Relaxed point defects in SrPrCu2Ge2 (P-3m1)

Each is one defect in a periodic cell, named by the atoms that it adds and removes. Nearby atoms may have rearranged, and its site needn't be the most stable one. Unless it was free, the lattice is the bulk crystal's, which may come from another functional.

One Sr vacancy (Cu18Ge18Pr9Sr8), relaxed in r2SCAN:
53
Lattice="6.3239 -3.6511 -8.6974 0 7.3022 -8.6974 0 0 26.0921" pbc="T T T"
Ge 4.21 2.431 -10.964
Sr 4.246 -0.053 -8.697
Sr 2.078 3.704 -8.697
Cu 4.215 2.434 -6.44
Pr 4.225 0.015 -4.349
Pr 2.126 3.651 -4.349
Ge 2.113 -1.22 -2.353
Ge 0 2.44 -2.353
Cu 4.214 -2.433 -2.287
Cu 2.084 1.203 -2.287
Ge 4.217 2.435 -2.27
Cu 0 4.866 -2.287
Sr 4.155 0 0
Sr 2.078 3.599 0
Ge 4.217 -2.435 2.27
Cu 2.084 -1.203 2.287
Cu 0 2.406 2.287
Cu 4.214 2.433 2.287
Ge 0 4.869 2.27
Ge 2.113 1.22 2.353
Pr 4.225 -0.015 4.349
Pr 2.099 3.666 4.349
Pr 0 0 4.353
Ge 4.211 2.431 6.344
Cu 4.215 -2.434 6.44
Ge 2.114 -1.22 6.43
Cu 2.11 1.218 6.41
Ge 0 2.441 6.43
Cu 0 4.867 6.44
Sr 0 0 8.685
Sr 4.246 0.053 8.697
Sr 2.169 3.651 8.697
Ge 4.21 -2.431 10.964
Cu 2.109 -1.217 10.955
Ge 2.107 1.216 10.967
Cu 0 2.435 10.955
Cu 4.24 2.448 10.984
Ge 0 4.862 10.964
Pr 0 0 13.046
Pr 4.198 0 13.046
Pr 2.099 3.636 13.046
Cu 4.24 -2.448 15.108
Ge 2.107 -1.216 15.125
Cu 2.109 1.217 15.137
Ge 0 2.433 15.125
Cu 0 4.896 15.108
Sr 0 0 17.407
Ge 4.211 -2.431 19.748
Cu 2.11 -1.218 19.682
Ge 2.114 1.22 19.662
Cu 0 2.436 19.682
Ge 0 4.862 19.748
Pr 0 0 21.739

One Pr vacancy (Cu18Ge18Pr8Sr9), relaxed in r2SCAN:
53
Lattice="6.3239 -3.6511 -8.6974 0 7.3022 -8.6974 0 0 26.0921" pbc="T T T"
Ge 4.22 2.436 -10.997
Sr 4.244 0 -8.697
Sr 2.122 3.676 -8.697
Cu 4.218 2.435 -6.408
Pr 4.23 -0.024 -4.349
Pr 2.094 3.675 -4.349
Cu 4.244 -2.45 -2.288
Ge 2.102 -1.214 -2.3
Cu 2.106 1.216 -2.29
Ge 0 2.427 -2.3
Ge 4.209 2.43 -2.277
Cu 0 4.901 -2.288
Sr 0 0 0.03
Sr 4.202 -0.025 0
Sr 2.08 3.651 0
Ge 4.222 -2.437 2.3
Cu 2.08 -1.201 2.288
Ge 2.104 1.215 2.3
Cu 0 2.401 2.288
Cu 4.218 2.435 2.274
Ge 0 4.875 2.3
Pr 4.188 0 4.349
Pr 2.094 3.627 4.349
Cu 4.218 -2.435 6.423
Ge 2.104 -1.215 6.398
Cu 2.08 1.201 6.41
Ge 0 2.43 6.398
Ge 4.222 2.437 6.397
Cu 0 4.871 6.423
Sr 0 0 8.668
Sr 4.202 0.025 8.697
Sr 2.122 3.626 8.697
Ge 4.209 -2.43 10.974
Cu 2.106 -1.216 10.987
Ge 2.102 1.214 10.997
Cu 0 2.431 10.987
Cu 4.244 2.45 10.985
Ge 0 4.86 10.974
Pr 4.23 0.024 13.046
Pr 2.135 3.651 13.046
Pr 0 0 13.052
Cu 4.218 -2.435 15.105
Ge 2.115 -1.221 15.118
Cu 2.106 1.216 15.121
Ge 0 2.442 15.118
Cu 0 4.871 15.105
Sr 0 0 17.395
Ge 4.22 -2.436 19.695
Cu 2.106 -1.216 19.669
Ge 2.115 1.221 19.671
Cu 0 2.432 19.669
Ge 0 4.872 19.695
Pr 0 0 21.738

One Cu vacancy (Cu17Ge18Pr9Sr9), relaxed in r2SCAN:
53
Lattice="6.3239 -3.6511 -8.6974 0 7.3022 -8.6974 0 0 26.0921" pbc="T T T"
Ge 4.226 2.43 -10.98
Cu 4.215 4.868 -11.009
Sr 4.239 -0.013 -8.664
Sr 2.111 3.653 -8.7
Cu 4.21 2.438 -6.424
Cu 2.108 6.078 -6.424
Pr 4.231 -0.009 -4.392
Pr 2.102 3.648 -4.351
Ge 2.109 -1.206 -2.283
Cu 2.108 1.217 -2.286
Ge 0 2.434 -2.257
Ge 4.207 2.428 -2.283
Cu 0 4.869 -2.286
Cu 4.205 4.862 -2.266
Ge 2.098 6.081 -2.283
Sr 0 0.027 0.034
Sr 4.227 -0.006 -0.02
Sr 2.085 3.638 0.034
Ge 4.222 -2.43 2.288
Ge 2.197 1.166 2.3
Cu 4.223 2.438 2.273
Ge 0 4.971 2.3
Pr 0 0.017 4.305
Pr 2.093 3.643 4.305
Pr 4.229 -0.008 4.384
Cu 2.109 1.217 6.386
Ge 0 2.434 6.364
Ge 4.215 2.445 6.415
Cu 0 4.869 6.386
Ge 2.117 6.079 6.415
Sr 0 0.013 8.677
Sr 4.213 0.002 8.695
Sr 2.097 3.645 8.677
Sr 0 7.299 8.695
Ge 4.23 -2.426 10.988
Cu 2.114 -1.213 10.971
Ge 2.102 1.221 10.985
Cu 0 2.434 10.988
Cu 4.216 2.426 10.971
Ge 4.127 4.817 10.997
Ge 0 4.861 10.985
Pr 4.222 -0.004 13.044
Pr 0 0.016 13.081
Pr 2.094 3.643 13.081
Cu 4.216 -2.434 15.109
Cu 2.119 1.211 15.128
Ge 0 2.434 15.128
Cu 0 4.88 15.128
Cu 2.101 -1.214 19.668
Ge 2.094 1.225 19.685
Cu 0 2.434 19.666
Ge 0 4.852 19.685
Pr 0 0.007 21.741

One Ge vacancy (Cu18Ge17Pr9Sr9), relaxed in r2SCAN:
53
Lattice="6.3239 -3.6511 -8.6974 0 7.3022 -8.6974 0 0 26.0921" pbc="T T T"
Ge 4.238 2.399 -10.996
Cu 4.08 4.79 -11.02
Sr 4.221 -0.003 -8.69
Cu 4.216 2.435 -6.424
Pr 4.171 0.026 -4.358
Pr 2.109 3.651 -4.378
Pr 0 7.251 -4.358
Ge 2.089 -1.18 -2.298
Cu 2.08 1.233 -2.298
Ge 0 2.434 -2.293
Ge 4.175 2.433 -2.298
Cu 0 4.836 -2.298
Ge 2.086 6.05 -2.298
Sr 0 0.006 0.007
Sr 4.174 0.024 -0.01
Sr 2.103 3.648 0.007
Sr 0 7.254 -0.01
Ge 4.222 -2.43 2.244
Cu 2.109 -1.218 2.274
Ge 2.096 1.224 2.332
Cu 4.217 2.434 2.274
Ge 0 4.855 2.332
Ge 4.211 4.866 2.288
Cu 0 2.434 2.355
Pr 4.232 -0.009 4.311
Pr 2.153 3.677 4.339
Cu 4.216 -2.434 6.397
Cu 2.244 1.139 6.375
Ge 4.235 2.471 6.399
Cu 0 5.025 6.375
Sr 4.226 -0.006 8.694
Sr 2.15 3.675 8.688
Ge 2.101 1.221 10.942
Cu 0 2.434 10.911
Ge 0 4.861 10.942
Cu 2.108 -1.216 10.971
Cu 4.215 2.433 10.971
Cu 2.107 6.085 10.971
Pr 0 0.019 13.008
Pr 4.215 0 13.017
Pr 2.092 3.642 13.008
Pr 0 7.301 13.017
Cu 4.244 -2.418 15.097
Ge 2.149 -1.219 15.097
Cu 2.108 1.217 15.095
Ge 0 2.434 15.061
Cu 0 4.868 15.095
Sr 0 0.012 17.392
Sr 2.098 3.645 17.392
Ge 4.228 -2.427 19.727
Ge 2.112 1.214 19.683
Cu 0 2.434 19.675
Ge 0 4.873 19.683
